Relaxed surfaces of SbAsTe3 (P21/m)

Miller indices refer to the conventional cell with roughly a = 7.2 Å, b = 4.2 Å, c = 10.2 Å, beta = 90.3°. A slab's termination, or an adsorbate's site, needn't be the most stable one. Unless it was free, the lattice is the bulk crystal's, which may come from another functional.

A (001) slab (4 As, 4 Sb and 12 Te atoms), relaxed in r2SCAN+rVV10:
20
Lattice="4.1465 0 0 0 7.2061 0 0 0 31.9523" pbc="T T F"
Te 1.037 3.106 7.159
Te 3.11 6.542 7.163
As 3.11 4.277 8.626
Sb 1.037 0.589 8.976
Te 1.037 5.288 10.679
Te 3.11 1.904 10.855
Sb 3.11 6.607 12.555
As 1.037 2.92 12.897
Te 1.037 0.656 14.378
Te 3.11 4.082 14.38
Te 1.037 3.124 17.572
Te 3.11 6.55 17.575
As 3.11 4.286 19.056
Sb 1.037 0.599 19.397
Te 1.037 5.303 21.097
Te 3.11 1.918 21.273
Sb 3.11 6.617 22.977
As 1.037 2.929 23.326
Te 1.037 0.664 24.789
Te 3.11 4.1 24.793
